AgAuS (Ima2)

This crystal was built from AgAuS (P21/m; itself a constructed crystal) by rearranging the Ag and Au atoms into a pattern of space group P1.

The geometry is from r2SCAN+D3(BJ) (VASP, 450 eV cutoff) under symmetry constraints. Values from the hybrid HSE06+D3 (VASP) and rev-vdW-DF2 (VASP) follow a separate relaxation.

Computing times, on virtual CPUs of a shared Intel Xeon server
Method | k-points | One run
r2SCAN+D3(BJ) (VASP) | 5×4×4 | 4.1 min on 4 CPUs
rev-vdW-DF2 (VASP) | 5×4×4 | 4.5 min on 2 CPUs
TASK (VASP) | 5×4×4 | 5.1 min on 2 CPUs
HSE06+D3 (VASP) | 3×3×3 | 13 min on 16 CPUs
One run is the wall time to compute the 12-atom cell from scratch, at fixed geometry with those k-points, plus any analysis of its bands, orbitals and charges, which differs between methods. Semilocal runs correct the energies, forces and stresses of HSE06+D3 (VASP) for a coarse k-mesh, and a single run's time leaves them out.

The cell's proportions changed by 37% as it relaxed. The formation energy's elemental references include the S8 molecule. HSE06+D3 (VASP): In tests on layered crystals, this functional mostly had a layer's own lattice within 1%, but put the layers 2 to 3% too far apart. The HSE06+D3 k-mesh is coarse, which can put its gap about 0.05 eV off.

Band gap (eV): r2SCAN+D3(BJ) gives 0.31, HSE06+D3 gives 1.00, rev-vdW-DF2 gives 0.20
Formation energy (eV/atom): r2SCAN+D3(BJ) gives −0.069, rev-vdW-DF2 gives −0.034
Volume per atom (Å³): r2SCAN+D3(BJ) gives 22.24, HSE06+D3 gives 23.23, rev-vdW-DF2 gives 22.62
Harmonic-mean electron mass (m_e): r2SCAN+D3(BJ) gives 0.134
Harmonic-mean hole mass (m_e): r2SCAN+D3(BJ) gives 0.30

In r2SCAN+D3(BJ) the gap is indirect; the valence edge is mainly Au d, Ag d and S p; the conduction edge is mainly Ag p and Au p.

At 0 K, the machine-learned potential PET-OMat-S+D3(BJ) finds no imaginary vibration at the zone centre. In r2SCAN+D3(BJ) another ordering, of space group P1, lies 38 meV/atom lower.

The crystal is orthorhombic, Ima2 (No. 46), with a = 8.096 Å, b = 8.021 Å, c = 8.219 Å. Its sites are S 4b (1/4, 0.334, 0.488), 4b (1/4, 0.654, 0.009); Ag 4a (0, 0, 0.005), 4b (1/4, 0.021, 0.252); Au 4a (0, 0, 0.492), 4b (1/4, 0.500, 0.253).